Relaxed surfaces of TcTe2O6 (Pmmn)

Miller indices refer to the conventional cell with roughly a = 11.6 Å, b = 5.6 Å, c = 3.8 Å. A slab's termination, or an adsorbate's site, needn't be the most stable one. Unless it was free, the lattice is the bulk crystal's, which may come from another functional.

A (100) slab (24 O, 4 Tc and 8 Te atoms), relaxed in r2SCAN:
36
Lattice="6.7736 0 0 2.4561 6.3135 0 0 0 23.8205" pbc="T T F"
Te 2.96 3.101 7.297
Te 7.575 6.258 7.297
O 2.531 1.282 7.5
O 4.811 2.842 7.499
O 7.146 4.439 7.5
O 2.652 5.999 7.499
Tc 1.334 0.527 8.982
O 7.038 2.091 8.989
Tc 5.948 3.683 8.982
O 4.879 5.247 8.989
O 4.732 0.511 9.051
O 2.574 3.668 9.051
O 2.502 1.274 10.532
O 4.829 2.867 10.533
O 7.116 4.431 10.532
O 2.671 6.024 10.533
Te 2.973 3.082 10.826
Te 7.588 6.238 10.826
Te 1.642 0.075 12.995
Te 6.257 3.232 12.995
O 6.559 0.29 13.288
O 2.113 1.883 13.289
O 4.4 3.447 13.288
O 6.728 5.04 13.289
O 4.35 1.066 14.832
Tc 3.281 2.63 14.838
O 6.656 2.646 14.769
O 2.191 4.223 14.832
O 4.497 5.803 14.769
Tc 7.896 5.787 14.838
O 6.578 0.315 16.322
O 2.084 1.874 16.321
O 4.419 3.472 16.322
O 6.698 5.031 16.321
Te 1.655 0.055 16.524
Te 6.27 3.212 16.524
